Relaxed point defects in Sr4Al6WO16 (I-43m)

Each is one defect in a periodic cell, named by the atoms that it adds and removes. Nearby atoms may have rearranged, and its site needn't be the most stable one. Unless it was free, the lattice is the bulk crystal's, which may come from another functional.

One interstitial H atom (Al12HO32Sr8W2, charge -2, atomic moments summing to 0.8 μB), loosely relaxed in r2SCAN:
55
Lattice="0 0 -9.5329 0 9.5329 0 9.5329 0 0" pbc="T T T"
Al 4.716 2.366 -9.501
Al 7.112 4.729 -9.519
Al 2.35 4.764 -9.511
O 6.134 6.157 -9.45
O 3.212 3.241 -9.39
W 9.505 9.441 -9.437
O 1.551 0.301 -8.527
O 8.052 4.635 -8.061
O 4.619 8.049 -8.063
O 4.898 1.456 -8.027
O 1.484 4.916 -8.013
H 8.732 9.469 -7.673
Sr 7.441 2.07 -7.491
Sr 7.26 7.271 -7.376
Sr 2.102 7.56 -7.391
Sr 2.38 2.301 -7.135
Al 9.523 4.773 -7.139
Al 4.771 9.507 -7.122
O 0.098 3.261 -6.255
O 9.417 6.306 -6.298
O 3.301 0.062 -6.203
O 6.263 9.399 -6.241
O 5.882 5.803 -5.872
O 3.887 3.689 -5.776
O 8.028 1.482 -4.891
O 1.463 8.043 -4.884
Al 9.517 2.362 -4.757
W 4.852 4.827 -4.801
Al 9.507 7.134 -4.762
Al 2.382 9.518 -4.739
Al 7.151 9.52 -4.743
O 1.48 1.468 -4.625
O 8.038 8.035 -4.572
O 3.775 5.915 -3.888
O 5.875 3.927 -3.649
O 0.081 6.193 -3.289
O 3.303 9.435 -3.274
O 6.308 0.103 -3.201
O 9.429 3.184 -3.214
Al 9.523 4.712 -2.365
Sr 2.303 7.218 -2.398
Al 4.78 9.517 -2.367
Sr 7.183 2.358 -2.26
Sr 7.289 7.228 -2.188
Sr 2.024 1.902 -2.044
O 1.461 4.588 -1.46
O 8.023 4.836 -1.476
O 4.872 8.014 -1.492
O 0.892 9.217 -1.548
O 4.582 1.449 -1.445
O 8.332 8.031 -0.174
O 8.558 1.52 -0.125
O 6.197 3.257 -0.083
O 3.149 6.324 -0.107
Al 4.7 7.124 -0.003

One interstitial H atom (Al12HO32Sr8W2, charge +1), loosely relaxed in r2SCAN:
55
Lattice="0 0 -9.5329 0 9.5329 0 9.5329 0 0" pbc="T T T"
O 3.393 3.391 -9.526
O 6.357 6.352 -9.465
W 9.517 0.019 -9.446
O 8.026 0.876 -9.009
O 0.32 8.325 -8.202
O 8.157 4.759 -8.078
O 4.825 1.564 -8.034
O 1.623 4.84 -8.018
O 4.741 8.043 -7.998
Sr 2.411 2.367 -7.445
Al 4.801 0.042 -7.158
Sr 7.183 2.435 -7.227
Al 0.098 4.767 -7.158
Sr 2.331 7.228 -7.128
Sr 7.113 6.99 -7.037
O 3.255 0.097 -6.309
O 0.128 3.211 -6.334
O 6.28 9.531 -6.252
O 5.787 4.787 -6.176
O 0.014 6.196 -6.181
O 3.417 3.275 -5.255
H 2.371 2.339 -4.852
W 4.591 4.6 -4.87
Al 2.466 0.012 -4.769
Al 7.181 0.01 -4.768
O 8.111 1.492 -4.833
Al 0.009 2.451 -4.778
Al 0.003 7.173 -4.751
O 1.42 8.185 -4.816
O 1.643 1.634 -4.666
O 7.973 7.97 -4.715
O 3.695 6.131 -4.64
O 5.449 4.176 -3.38
O 0.148 6.298 -3.255
O 6.345 0.143 -3.237
O 9.518 3.261 -3.241
O 3.305 9.517 -3.249
Sr 2.5 7.106 -2.545
Al 4.833 0.042 -2.379
Sr 7.085 2.523 -2.415
Al 0.069 4.795 -2.389
Sr 7.362 7.308 -2.263
Sr 2.335 2.279 -2.048
O 4.74 1.544 -1.493
O 1.591 4.717 -1.53
O 8.093 4.888 -1.529
O 4.918 8.052 -1.536
O 9.285 8.768 -1.501
O 6.352 3.33 -0.059
O 3.272 6.403 -0.105
O 1.345 1.196 -0.01
Al 4.861 2.451 -0.007
Al 7.231 4.834 -0.016
Al 2.466 4.868 -0.02
Al 4.824 7.21 -0.004

V in place of one Al atom (Al11O32Sr8VW2, charge +2), loosely relaxed in r2SCAN:
54
Lattice="0 0 -9.5329 0 9.5329 0 9.5329 0 0" pbc="T T T"
W 0.162 0.115 -9.49
O 3.391 3.395 -9.513
O 6.327 6.315 -9.475
O 1.093 8.157 -9.146
O 1.411 4.803 -8.143
O 8.764 0.55 -8.038
O 4.763 1.494 -8.049
O 7.962 4.729 -7.976
O 4.682 8.006 -8.022
Sr 2.332 2.278 -7.187
Sr 2.326 7.257 -7.17
Sr 7.186 2.284 -7.081
Al 9.447 4.764 -7.1
Al 4.748 9.526 -7.15
Sr 7.003 7.081 -6.956
O 3.205 0.022 -6.326
O 0.07 3.249 -6.291
O 3.591 4.22 -6.251
O 0.007 6.276 -6.275
O 6.237 9.485 -6.256
O 5.403 6.202 -5.217
W 4.614 4.649 -4.854
Al 2.392 0.001 -4.779
O 8.105 1.44 -4.792
Al 0.038 2.367 -4.778
Al 0.029 7.157 -4.764
O 1.564 7.993 -4.821
Al 7.16 9.51 -4.772
O 1.572 1.538 -4.747
O 8.044 8.001 -4.709
O 5.853 3.388 -4.594
O 3.578 4.816 -3.389
O 6.248 0.039 -3.285
O 0.007 3.265 -3.27
O 3.23 9.476 -3.252
O 0.132 6.302 -3.234
Sr 7.099 2.372 -2.552
Sr 2.542 7.06 -2.585
Al 4.753 0.004 -2.406
Sr 2.379 2.345 -2.431
Al 9.457 4.778 -2.442
Sr 7.334 7.402 -2.269
O 4.692 1.534 -1.549
O 7.993 4.852 -1.543
O 4.793 8.015 -1.532
O 1.432 4.722 -1.421
O 8.611 9.372 -1.349
O 1.296 1.469 -0.281
O 6.342 3.223 -0.069
O 3.337 6.202 -0.063
Al 4.872 2.329 -0.021
V 2.391 4.775 -0.01
Al 7.159 4.769 -0.004
Al 4.856 7.207 -0.007

V in place of one Al atom (Al11O32Sr8VW2), loosely relaxed in r2SCAN:
54
Lattice="0 0 -9.5329 0 9.5329 0 9.5329 0 0" pbc="T T T"
O 3.03 3.019 -9.488
O 6.154 6.184 -9.528
O 8.479 1.399 -9.269
O 8.152 4.739 -8.107
O 0.929 9.151 -8.087
O 4.815 1.537 -8.007
O 4.739 8.026 -8.044
O 1.765 4.808 -7.79
Sr 7.231 2.395 -7.291
Al 4.81 0.003 -7.16
Al 0.087 4.773 -7.156
Sr 7.138 7.062 -7.235
Sr 2.348 7.29 -7.1
Sr 2.491 2.387 -6.967
O 0.061 3.256 -6.289
O 9.518 6.294 -6.302
O 6.345 9.488 -6.334
O 3.329 0.028 -6.244
O 5.852 5.107 -6.216
O 3.868 3.338 -5.034
Al 2.391 0.007 -4.783
O 7.975 1.552 -4.832
Al 9.509 2.379 -4.776
W 4.828 4.822 -4.782
Al 9.503 7.154 -4.777
O 1.437 8.092 -4.795
Al 7.157 9.531 -4.778
O 1.464 1.475 -4.747
O 7.966 7.975 -4.732
O 3.749 6.226 -4.54
O 5.893 4.618 -3.354
O 0.052 6.27 -3.266
O 3.334 9.512 -3.327
O 6.339 0.057 -3.229
O 9.502 3.227 -3.243
Sr 2.433 7.207 -2.547
Al 4.808 0 -2.4
Sr 2.302 2.187 -2.392
Sr 7.086 2.524 -2.384
Al 0.085 4.754 -2.396
Sr 7.18 7.072 -2.302
O 1.757 4.715 -1.752
O 4.798 8 -1.55
O 4.719 1.515 -1.522
O 1.009 0.19 -1.427
O 8.154 4.782 -1.443
O 8.399 8.087 -0.287
O 3.024 6.512 -0.051
Al 4.703 2.379 -0.002
O 6.179 3.317 -0.044
V 2.395 4.768 -0.009
Al 7.161 4.76 -0.009
Al 4.699 7.151 -0.023
W 9.483 9.477 -0.006

One interstitial Cu atom (Al12CuO32Sr8W2, net moment 1 μB), relaxed in r2SCAN with the lattice free:
55
Lattice="-9.5138 -0.0176 -0.0267 -0.0179 -9.5672 -0.0047 0.0269 0.0046 9.4259" pbc="T T T"
Al -2.417 -4.834 0.019
O -6.467 -3.13 0.004
W -9.288 -9.436 0.065
O -3.436 -3.397 0.053
O -1.339 -8.765 0.606
O -4.95 -7.972 1.45
O -8.001 -5.02 1.41
O -4.802 -1.443 1.414
O -8.514 -0.682 1.444
O -1.583 -4.786 1.549
Al -4.82 -9.52 2.299
Al -0.009 -4.855 2.321
Sr -2.394 -7.245 2.378
Sr -7.176 -7.218 2.516
Sr -2.759 -2.588 2.499
Sr -7.036 -2.449 2.475
O -9.423 -3.365 3.141
O -3.276 -0.008 3.143
O -0.056 -6.381 3.186
O -6.224 -0.018 3.287
O -4.87 -3.52 3.623
O -6.322 -5.844 4.45
O -3.536 -6.253 4.555
Al -0.048 -2.448 4.637
O -1.615 -1.654 4.625
O -1.465 -8.223 4.695
O -8.083 -8.147 4.701
Al -0.051 -7.244 4.701
W -4.776 -4.952 4.745
O -8.057 -1.571 4.73
Al -7.18 -0.067 4.726
Al -2.408 -0.09 4.652
O -0.073 -3.33 6.131
O -0.097 -6.344 6.197
O -3.278 -0.039 6.16
O -4 -4.108 6.262
O -6.355 -0.03 6.26
Sr -2.529 -7.095 6.801
Sr -7.131 -7.121 6.877
Al -0.048 -4.811 7.032
Al -4.789 -0.037 7.034
Sr -2.346 -2.397 7.093
Sr -7.449 -2.246 7.155
Cu -4.923 -4.917 7.624
O -8.036 -4.759 7.842
O -4.77 -8.063 7.855
O -4.762 -1.535 7.897
O -1.502 -4.728 7.966
O -9.473 -1.043 8.152
O -8.174 -8.099 8.999
O -5.856 -5.868 9.001
Al -4.693 -7.172 9.342
Al -7.161 -4.72 9.34
O -3.141 -6.4 9.389
Al -4.844 -2.381 9.392

One interstitial Na atom (Al12NaO32Sr8W2, charge -1), loosely relaxed in r2SCAN:
55
Lattice="0 0 -9.5329 0 9.5329 0 9.5329 0 0" pbc="T T T"
W 0.015 0.031 -9.517
O 3.146 3.166 -9.531
O 6.349 6.394 -9.524
O 8.533 0.923 -8.232
O 1.17 8.955 -8.171
O 8.006 4.765 -8.053
O 4.707 8.067 -8.077
O 4.786 1.519 -8.049
O 1.51 4.815 -8.034
Al 4.771 0.018 -7.165
Sr 2.31 2.254 -7.233
Sr 7.092 2.443 -7.201
Al 9.523 4.791 -7.192
Sr 2.411 7.183 -7.232
Sr 7.101 7.178 -7.174
Na 9.478 0.033 -6.371
O 0.015 3.299 -6.301
O 9.463 6.303 -6.326
O 6.251 9.473 -6.265
O 3.354 0.066 -6.177
O 5.5 5.84 -5.935
O 3.72 3.574 -5.739
O 1.306 1.344 -4.873
O 7.972 1.547 -4.869
O 1.536 8.005 -4.867
Al 7.099 0.037 -4.759
Al 9.476 2.437 -4.803
W 4.685 4.732 -4.787
Al 0.027 7.128 -4.805
O 8.171 8.189 -4.827
Al 2.401 9.521 -4.742
O 5.897 3.843 -3.842
O 3.62 5.676 -3.728
O 9.524 3.318 -3.33
O 9.513 6.253 -3.328
O 3.167 0.048 -3.185
O 6.27 9.525 -3.24
Al 4.736 0.018 -2.383
Al 9.508 4.784 -2.408
Sr 7.193 2.38 -2.303
Sr 2.285 7.173 -2.276
Sr 1.9 2.111 -2.075
Sr 7.582 7.462 -2.071
O 4.784 1.51 -1.504
O 1.441 4.72 -1.48
O 8.019 4.837 -1.514
O 4.738 8.048 -1.52
O 9.209 1.234 -1.368
O 0.248 8.109 -1.13
Al 4.721 2.399 -0.025
O 6.157 3.386 -0.013
Al 2.369 4.735 -0.013
Al 7.129 4.827 -0.024
O 3.337 6.183 -0.027
Al 4.777 7.166 -0.037

One interstitial Na atom (Al12NaO32Sr8W2, atomic moments summing to 0.7 μB), loosely relaxed in r2SCAN:
55
Lattice="0 0 -9.5329 0 9.5329 0 9.5329 0 0" pbc="T T T"
O 3.185 3.185 -9.531
O 9.162 1.295 -8.263
O 0.43 8.243 -8.291
O 8.061 4.74 -8.106
O 4.804 1.533 -8.022
O 1.51 4.788 -8.05
O 4.71 7.996 -8.042
Sr 2.293 2.406 -7.173
Sr 7.196 2.448 -7.246
Al 9.532 4.77 -7.175
Sr 2.335 7.123 -7.247
Al 4.755 9.527 -7.205
Sr 7.113 7.02 -7.137
O 3.216 0.019 -6.371
O 6.279 9.462 -6.351
Na 9.504 9.501 -6.366
O 0.002 3.334 -6.213
O 9.46 6.211 -6.224
O 5.803 5.269 -6.039
O 3.403 3.722 -5.451
O 1.334 1.342 -4.88
O 7.996 1.503 -4.892
O 1.489 8.015 -4.893
Al 7.087 0.013 -4.817
Al 9.49 2.409 -4.757
Al 0.004 7.105 -4.751
O 8.111 8.123 -4.825
Al 2.407 9.5 -4.833
W 4.708 4.705 -4.732
O 3.993 6.109 -3.897
O 5.624 3.7 -3.59
O 3.293 0.016 -3.361
O 6.224 9.526 -3.332
O 9.525 3.187 -3.205
O 0.008 6.318 -3.206
Al 9.531 4.753 -2.394
Al 4.751 9.529 -2.415
Sr 7.146 2.277 -2.299
Sr 2.396 7.231 -2.345
Sr 2.249 2.112 -2.233
Sr 7.293 7.439 -2.191
O 4.714 1.468 -1.495
O 1.513 4.726 -1.541
O 8.022 4.787 -1.542
O 4.792 8.045 -1.512
O 1.436 9.466 -1.165
O 8.108 0.078 -1.131
Al 7.144 4.782 -0.055
W 0.02 0.01 -0.007
Al 4.738 2.377 -0.011
O 6.223 3.298 -0.034
Al 2.376 4.737 -0.037
O 3.295 6.222 -0.045
O 6.328 6.333 -0.005
Al 4.775 7.144 -0.025

One interstitial Na atom (Al12NaO32Sr8W2, charge +1), loosely relaxed in r2SCAN:
55
Lattice="0 0 -9.5329 0 9.5329 0 9.5329 0 0" pbc="T T T"
O 3.252 3.246 -9.517
W 9.507 9.516 -9.476
O 8.565 1.042 -8.394
O 1.069 8.692 -8.327
O 8.073 4.74 -8.13
O 4.729 7.989 -8.074
O 4.793 1.524 -8.04
O 1.579 4.801 -8.017
Sr 7.061 2.538 -7.197
Al 0.021 4.774 -7.22
Sr 6.99 6.932 -7.177
Al 4.778 9.514 -7.209
Sr 2.501 2.458 -7.062
Sr 2.466 7.103 -7.119
Na 9.483 9.521 -6.363
O 3.299 0.029 -6.29
O 0.034 3.293 -6.309
O 5.714 4.836 -6.268
O 9.438 6.269 -6.329
O 6.273 9.423 -6.332
O 1.345 1.372 -4.919
O 7.974 1.509 -4.916
O 3.641 3.303 -4.911
O 1.4 8.079 -4.928
Al 9.48 2.411 -4.818
W 4.707 4.728 -4.787
Al 9.494 7.101 -4.803
O 8.014 8.04 -4.801
Al 2.391 9.512 -4.812
Al 7.076 9.527 -4.799
O 3.71 6.206 -4.64
O 5.765 4.554 -3.366
O 6.255 0.059 -3.281
O 9.487 3.243 -3.305
O 0.057 6.26 -3.295
O 3.225 9.49 -3.294
Sr 7.05 2.51 -2.46
Sr 2.462 7.077 -2.541
Sr 2.359 2.341 -2.448
Al 0.029 4.747 -2.42
Sr 7.147 7.09 -2.359
Al 4.744 9.526 -2.418
O 4.706 1.513 -1.562
O 1.568 4.71 -1.597
O 4.784 7.987 -1.591
O 8.071 4.777 -1.538
O 0.869 0.918 -1.158
O 8.437 8.335 -0.728
O 6.273 3.234 -0.095
Al 7.153 4.742 -0.069
O 3.22 6.287 -0.113
Al 4.738 7.13 -0.067
Al 4.752 2.37 -0.041
Al 2.388 4.758 -0.045
O 6.217 6.208 -0.019

One interstitial Co atom (Al12CoO32Sr8W2, charge +3, atomic moments summing to 2 μB), loosely relaxed in r2SCAN:
55
Lattice="0 0 -9.5329 0 9.5329 0 9.5329 0 0" pbc="T T T"
O 1.245 8.018 -9.39
W 0.173 9.397 -9.127
O 4.799 1.609 -8.07
O 1.525 4.807 -8.079
O 7.98 4.783 -8.06
O 4.796 8.108 -8.139
Sr 2.31 2.386 -7.397
Al 4.762 0.071 -7.272
Al 9.526 4.791 -7.257
Sr 2.581 7.052 -7.329
O 9.307 9.524 -7.347
Sr 7.031 2.54 -7.138
Sr 6.932 7.035 -7.143
O 9.471 3.271 -6.392
O 3.248 9.524 -6.405
O 6.203 0.071 -6.302
O 9.498 6.226 -6.29
O 4.817 5.803 -6.185
Co 9.519 0.034 -5.385
O 3.211 3.517 -5.336
O 1.304 1.332 -4.973
O 1.264 8.295 -4.96
Al 2.537 0.049 -4.856
O 8.267 1.306 -4.878
W 4.582 4.56 -4.902
O 8.156 8.203 -4.922
Al 6.996 0.026 -4.807
Al 0.037 2.582 -4.84
O 6.086 3.547 -4.769
Al 9.514 7.041 -4.809
O 4.181 5.369 -3.375
O 6.293 0.101 -3.263
O 9.52 3.316 -3.302
O 3.244 9.519 -3.304
O 0.085 6.379 -3.238
Sr 6.981 2.609 -2.503
Al 4.761 0.055 -2.407
Al 0.012 4.832 -2.396
Sr 2.551 7.033 -2.273
Sr 2.265 2.363 -2.129
Sr 7.33 7.431 -2.083
O 4.703 1.595 -1.599
O 8.003 4.874 -1.6
O 4.829 8.071 -1.565
O 1.509 4.768 -1.523
O 8.246 9.191 -0.58
O 1.054 1.337 -0.084
Al 4.793 2.443 -0.066
O 6.306 3.301 -0.119
Al 7.168 4.818 -0.067
O 3.418 6.2 -0.057
Al 4.843 7.186 -0.07
O 3.276 3.282 -0.04
Al 2.42 4.783 -0.037
O 6.385 6.383 -0.009

One interstitial Co atom (Al12CoO32Sr8W2, charge +1), loosely relaxed in r2SCAN:
55
Lattice="0 0 -9.5329 0 9.5329 0 9.5329 0 0" pbc="T T T"
O 6.358 3.185 -9.499
Al 7.121 4.758 -9.51
O 1.19 1.11 -9.448
W 9.402 9.49 -9.149
O 0.495 7.818 -8.743
O 4.714 8.124 -8.159
O 1.463 4.688 -8.097
O 4.666 1.587 -8.04
O 7.907 4.833 -7.938
O 8.57 0.434 -7.597
Sr 2.209 2.283 -7.38
Al 4.659 0.059 -7.209
Al 9.495 4.826 -7.204
Sr 2.491 7.092 -7.239
Co 9.113 8.183 -7.082
Sr 7.018 2.435 -7.009
Sr 6.587 6.928 -6.971
O 0.097 6.404 -6.372
O 3.095 9.505 -6.43
O 4.362 5.594 -6.321
O 9.486 3.374 -6.238
O 6.065 9.511 -6.204
O 8.299 8.245 -5.269
O 5.536 3.259 -5.064
Al 7.163 0.03 -4.871
Al 2.387 0.02 -4.826
O 1.493 1.53 -4.843
Al 9.521 2.416 -4.781
W 4.914 4.894 -4.762
Al 0.097 7.182 -4.775
O 8.007 1.545 -4.735
O 1.652 7.955 -4.652
O 6.255 5.969 -4.269
O 3.592 4.822 -3.548
O 3.348 0.143 -3.378
O 9.421 6.312 -3.296
O 6.384 9.373 -3.317
O 0.028 3.238 -3.227
Sr 2.519 2.554 -2.513
Sr 2.528 6.945 -2.499
Al 4.829 9.521 -2.489
Al 9.478 4.781 -2.402
Sr 7.322 2.127 -2.277
Sr 7.2 7.214 -2.217
O 4.909 1.48 -1.561
O 4.737 7.985 -1.633
O 1.454 4.839 -1.541
O 8.009 4.779 -1.475
O 8.29 9.479 -1.03
O 3.337 3.339 -0.176
Al 4.8 2.389 -0.058
Al 2.364 4.782 -0.06
O 3.215 6.308 -0.055
Al 4.72 7.178 -0.086
O 6.199 6.254 0

One interstitial Co atom (Al12CoO32Sr8W2, charge -1), loosely relaxed in r2SCAN:
55
Lattice="0 0 -9.5329 0 9.5329 0 9.5329 0 0" pbc="T T T"
O 1.119 1.465 -9.511
O 3.285 3.285 -9.451
Al 2.388 4.758 -9.492
O 3.395 6.171 -9.52
Al 4.815 7.169 -9.488
O 6.36 6.366 -9.397
W 0.173 9.478 -9.218
O 4.947 1.532 -8.093
O 7.991 4.559 -8.066
O 1.422 4.862 -8.05
O 8.216 0.09 -8.002
O 4.664 8.11 -8.034
Sr 2.216 7.276 -7.489
Sr 2.253 2.339 -7.289
Al 4.753 0.076 -7.146
Sr 7.257 2.199 -7.126
Al 9.465 4.722 -7.148
Sr 7.086 7.266 -7.097
Co 0.091 9.207 -6.893
O 3.256 0.21 -6.286
O 0.025 3.221 -6.254
O 9.326 6.175 -6.214
O 6.161 9.529 -6.141
O 3.543 3.957 -5.93
O 5.47 6.067 -5.703
O 1.129 8.399 -5.336
Al 2.328 0.091 -4.825
O 8.156 1.367 -4.751
W 4.731 4.697 -4.839
Al 9.456 7.181 -4.813
Al 0.033 2.406 -4.712
Al 7.098 9.511 -4.697
O 7.917 7.972 -4.588
O 1.574 1.623 -4.497
O 5.983 3.481 -4.406
O 3.885 5.302 -3.388
O 0.288 6.384 -3.303
O 3.174 9.232 -3.334
O 6.19 0.105 -3.228
O 9.41 3.347 -3.236
Sr 7.125 2.346 -2.468
Al 0.017 4.883 -2.403
Al 4.658 9.506 -2.412
Sr 2.497 7.03 -2.2
Sr 2.15 2.323 -2.086
Sr 7.37 7.554 -2.066
O 4.519 1.49 -1.549
O 8.053 5.069 -1.532
O 4.829 8.046 -1.462
O 1.477 4.719 -1.45
O 8.439 9.483 -1.071
O 6.252 3.323 -0.289
O 1.211 8.054 -0.188
Al 4.776 2.405 -0.061
Al 7.158 4.806 -0.047

One interstitial Co atom (Al12CoO32Sr8W2, charge -3), loosely relaxed in r2SCAN:
55
Lattice="0 0 -9.5329 0 9.5329 0 9.5329 0 0" pbc="T T T"
O 1.353 1.344 -9.511
Al 4.777 2.393 -9.506
O 3.342 3.342 -9.454
Al 2.391 4.777 -9.512
Al 7.147 4.762 -9.508
O 6.196 6.195 -9.457
Al 4.76 7.146 -9.515
O 8.185 8.195 -9.518
W 0 0.003 -9.14
O 4.881 1.471 -8.041
O 8.065 4.661 -8.041
O 1.474 4.884 -8.045
O 4.653 8.067 -8.05
Sr 2.09 7.445 -7.556
Sr 7.439 2.102 -7.545
Sr 2.259 2.26 -7.354
Sr 7.278 7.283 -7.36
Al 4.766 0 -7.125
Al 0.004 4.774 -7.125
Co 9.525 0.014 -7.011
O 3.279 0.079 -6.233
O 0.09 3.293 -6.223
O 9.454 6.261 -6.233
O 6.246 9.443 -6.224
O 3.752 3.738 -5.849
O 5.805 5.794 -5.842
O 8.144 1.391 -4.879
W 4.772 4.768 -4.817
O 1.403 8.135 -4.835
Al 2.394 0.025 -4.737
Al 0.027 2.39 -4.74
Al 9.513 7.146 -4.737
Al 7.145 9.51 -4.739
O 1.518 1.515 -4.578
O 8.022 8.021 -4.572
O 5.799 3.744 -3.776
O 3.733 5.793 -3.788
O 6.284 0.107 -3.221
O 9.435 3.25 -3.22
O 0.096 6.272 -3.224
O 3.266 9.444 -3.223
Al 4.774 0.004 -2.353
Al 0.003 4.762 -2.354
Sr 7.204 2.335 -2.216
Sr 2.33 7.208 -2.228
Sr 2.179 2.17 -2.004
Sr 7.367 7.359 -2.007
O 4.666 1.494 -1.461
O 1.497 4.653 -1.47
O 8.044 4.874 -1.464
O 4.881 8.04 -1.473
O 8.248 1.31 -0.209
O 1.287 8.234 -0.215
O 6.243 3.298 -0.057
O 3.295 6.241 -0.069

One interstitial Co atom (Al12CoO32Sr8W2, charge -2, atomic moments summing to 1.1 μB), loosely relaxed in r2SCAN:
55
Lattice="0 0 -9.5329 0 9.5329 0 9.5329 0 0" pbc="T T T"
Al 4.762 2.39 -9.529
O 3.316 3.321 -9.463
Al 7.151 4.778 -9.531
O 6.218 6.221 -9.465
O 1.321 1.328 -9.433
O 8.215 8.217 -9.437
W 9.53 0.009 -9.039
O 4.876 1.486 -8.052
O 8.052 4.664 -8.053
O 1.484 4.885 -8.059
O 4.655 8.057 -8.064
Sr 7.371 2.171 -7.511
Sr 2.158 7.38 -7.506
Sr 2.316 2.317 -7.323
Sr 7.22 7.224 -7.325
Al 4.764 0.002 -7.148
Al 0.004 4.775 -7.147
Co 9.512 0.025 -6.685
O 3.28 0.078 -6.25
O 0.088 3.297 -6.24
O 9.453 6.257 -6.248
O 6.243 9.451 -6.243
O 3.76 3.748 -5.849
O 5.792 5.786 -5.843
O 8.4 1.139 -5.127
O 1.17 8.366 -5.055
Al 2.388 0.071 -4.763
Al 0.08 2.381 -4.768
W 4.778 4.763 -4.801
Al 9.463 7.15 -4.761
Al 7.156 9.461 -4.77
O 1.633 1.625 -4.537
O 7.911 7.91 -4.535
O 5.829 3.717 -3.793
O 3.732 5.794 -3.773
O 6.308 0.212 -3.264
O 9.326 3.224 -3.259
O 0.194 6.287 -3.259
O 3.251 9.344 -3.26
Al 4.779 0.007 -2.406
Al 9.531 4.757 -2.406
Sr 7.175 2.362 -2.156
Sr 2.356 7.181 -2.179
Sr 2.159 2.148 -1.962
Sr 7.388 7.378 -1.965
O 4.639 1.485 -1.488
O 1.483 4.616 -1.5
O 8.05 4.902 -1.492
O 4.918 8.055 -1.5
O 8.243 1.292 -0.078
O 6.222 3.319 -0.075
O 3.308 6.227 -0.096
O 1.282 8.26 -0.085
Al 2.382 4.766 -0.007
Al 4.771 7.153 -0.008

One interstitial Co atom (Al12CoO32Sr8W2, atomic moments summing to 1.1 μB), loosely relaxed in r2SCAN:
55
Lattice="0 0 -9.5329 0 9.5329 0 9.5329 0 0" pbc="T T T"
O 8.096 1.482 -9.484
Al 4.705 2.418 -9.507
O 3.187 3.252 -9.47
Al 7.116 4.831 -9.507
O 6.271 6.342 -9.473
W 9.352 0.176 -9.315
O 1.465 4.879 -8.079
O 4.656 8.075 -8.081
O 4.806 1.535 -8.007
O 8.004 4.738 -8.009
O 0.744 8.809 -7.897
Sr 7.171 2.371 -7.322
Al 4.734 0.011 -7.153
Sr 2.382 2.392 -7.169
Al 9.527 4.804 -7.154
Sr 2.365 7.171 -7.183
Sr 7.154 7.169 -7.189
Co 9.307 0.239 -6.746
O 3.238 0.042 -6.273
O 9.495 6.301 -6.273
O 0.088 3.332 -6.234
O 6.208 9.452 -6.235
O 3.615 3.917 -5.74
O 5.644 5.937 -5.742
O 8.407 1.132 -5.285
Al 0.064 2.376 -4.787
W 4.917 4.638 -4.778
O 1.5 8.035 -4.751
Al 7.163 9.473 -4.788
Al 2.413 0.011 -4.747
Al 9.525 7.122 -4.745
O 1.597 1.558 -4.635
O 7.982 7.942 -4.632
O 6.148 3.389 -4.409
O 4.243 5.335 -3.272
O 0.079 6.191 -3.277
O 3.347 9.46 -3.282
O 6.393 0.205 -3.244
O 9.329 3.146 -3.245
Sr 2.54 7.002 -2.514
Al 4.841 0.045 -2.401
Al 9.492 4.695 -2.398
Sr 2.319 2.267 -2.245
Sr 7.086 2.45 -2.172
Sr 7.256 7.208 -2.248
O 4.723 1.541 -1.492
O 1.482 4.634 -1.55
O 7.995 4.811 -1.492
O 4.894 8.056 -1.55
O 1.256 0.846 -0.617
O 8.614 8.279 -0.565
O 3.237 6.296 -0.13
O 6.101 3.435 -0.012
Al 2.351 4.779 -0.038
Al 4.752 7.186 -0.039

One interstitial Co atom (Al12CoO32Sr8W2, charge +2, atomic moments summing to 1 μB), loosely relaxed in r2SCAN:
55
Lattice="0 0 -9.5329 0 9.5329 0 9.5329 0 0" pbc="T T T"
O 6.283 3.265 -9.514
O 3.247 6.268 -9.499
O 8.515 1.035 -8.524
O 1.047 8.533 -8.476
O 4.818 8.011 -8.05
O 4.749 1.525 -8.047
O 1.505 4.74 -8.03
O 8.022 4.791 -8.025
Al 4.753 0 -7.296
Sr 2.326 2.441 -7.207
Al 0.001 4.767 -7.159
Sr 7.215 7.097 -7.221
Sr 7.143 2.513 -7.147
Sr 2.403 7.014 -7.132
O 9.51 3.265 -6.287
O 0.038 6.268 -6.287
O 6.087 0.021 -6.092
O 3.4 9.503 -6.137
O 3.736 3.751 -5.796
O 5.793 5.809 -5.79
Al 2.242 0.001 -4.781
Al 7.291 0.001 -4.758
O 1.488 1.524 -4.786
O 8.04 1.526 -4.755
Al 9.531 2.428 -4.768
W 4.765 4.776 -4.768
Al 0.002 7.107 -4.77
O 8.049 8.014 -4.82
Co 4.768 9.518 -4.77
O 1.49 8.01 -4.719
O 5.798 3.754 -3.741
O 3.735 5.798 -3.738
O 3.45 0.026 -3.451
O 6.135 9.5 -3.401
O 9.495 6.268 -3.253
O 0.022 3.262 -3.248
Sr 2.397 2.517 -2.401
Al 9.532 4.767 -2.38
Sr 7.132 7.016 -2.401
Sr 7.205 2.442 -2.326
Sr 2.316 7.101 -2.319
Al 4.779 0.001 -2.244
O 4.784 1.526 -1.494
O 8.027 4.742 -1.509
O 1.51 4.79 -1.514
O 4.715 8.013 -1.489
O 1.061 0.962 -1.075
O 8.489 8.495 -1.013
Al 4.765 2.428 -0.003
O 3.246 3.263 -0.025
Al 2.375 4.766 -0.002
Al 7.156 4.766 -0.004
O 6.278 6.263 -0.039
Al 4.765 7.105 -0.003
W 0.01 9.519 -0.007
